Relaxed surfaces of TiN3Zr2Mo4Cr (P4/mmm)

Miller indices refer to the conventional cell with roughly a = 3.1 Å, c = 14.5 Å. A slab's termination, or an adsorbate's site, needn't be the most stable one. Unless it was free, the lattice is the bulk crystal's, which may come from another functional.

A (001) slab (2 Cr, 8 Mo, 6 N, 2 Ti and 4 Zr atoms, net moment 0.1 μB), relaxed in r2SCAN with the first 14 atoms held:
22
Lattice="3.1533 0 0 0 3.1533 0 0 0 41.9813" pbc="T T F"
Cr 0 0 12.705
Mo 1.577 1.577 14.268
Mo 0 0 15.701
Zr 1.577 1.577 17.685
N 0 0 17.911
Ti 0 0 19.964
N 1.577 1.577 19.964
N 0 0 22.017
Zr 1.577 1.577 22.244
Mo 0 0 24.228
Mo 1.577 1.577 25.66
Cr 0 0 27.223
Mo 1.577 1.577 28.786
Mo 0 0 30.218
N 0 0 7.483
Zr 1.577 1.577 7.77
Mo 0 0 9.722
Mo 1.577 1.577 11.135
Zr 1.577 1.577 32.199
N 0 0 32.418
Ti 0 0 34.34
N 1.577 1.577 34.471
